Relaxed structures: Fm-3m ZrN(100) on Pca21 ZrO2(100)

5 cells of ZrN(100) on 2 of ZrO2(100), with [01-3] along [011]; the film is strained by −0.7% and −1.1% in the plane and +0.5% along its normal. The learned potential PET-MAD placed the film on the substrate, for up to three pairs of terminations. DFT then relaxed up to 6 Å on each side of the interface, with the rest of the substrate held and the rest of the film rigid, and the same atoms of each slab alone.

The strained slab of Fm-3m ZrN(100) alone (30 N and 30 Zr atoms), relaxed in r2SCAN+rVV10:
60
Lattice="5.0641 5.0854 0 -5.0641 5.0854 0 0 0 25.6" pbc="T T F"
N 0.099 2.405 7.014
N 3.138 3.422 7.014
N -3.952 4.439 7.014
N -0.913 5.456 7.014
N 2.125 6.473 7.014
Zr -1.926 3.422 7.163
Zr 1.112 4.439 7.163
Zr 4.151 5.456 7.163
Zr -2.939 6.473 7.163
Zr 0.099 7.49 7.163
N -1.927 3.422 9.321
N 1.112 4.439 9.321
N 4.151 5.456 9.321
N -2.939 6.473 9.321
N 0.099 7.49 9.321
Zr 0.099 2.405 9.385
Zr 3.138 3.422 9.385
Zr -3.952 4.439 9.385
Zr -0.914 5.456 9.385
Zr 2.125 6.473 9.385
N 0.099 2.405 11.65
Zr -1.927 3.422 11.65
N 3.138 3.422 11.65
N -3.952 4.439 11.65
Zr 1.112 4.439 11.65
N -0.914 5.456 11.65
Zr 4.15 5.456 11.65
Zr -2.939 6.473 11.65
N 2.125 6.473 11.65
Zr 0.099 7.49 11.65
Zr 0.099 2.405 13.952
N -1.927 3.422 13.952
Zr 3.138 3.422 13.952
Zr -3.952 4.439 13.952
N 1.112 4.439 13.952
Zr -0.914 5.456 13.952
N 4.15 5.456 13.952
N -2.939 6.473 13.952
Zr 2.125 6.473 13.952
N 0.099 7.49 13.952
Zr -1.925 3.421 16.234
Zr 1.113 4.438 16.234
Zr 4.152 5.455 16.234
Zr -2.938 6.472 16.234
Zr 0.1 7.489 16.234
N 0.098 2.403 16.268
N 3.136 3.42 16.268
N -3.954 4.437 16.268
N -0.915 5.454 16.268
N 2.123 6.471 16.268
Zr 0.099 2.405 18.428
Zr 3.137 3.422 18.428
Zr -3.953 4.439 18.428
Zr -0.914 5.456 18.428
Zr 2.124 6.473 18.428
N -1.929 3.421 18.636
N 1.109 4.439 18.636
N 4.148 5.456 18.636
N -2.942 6.473 18.636
N 0.096 7.49 18.636
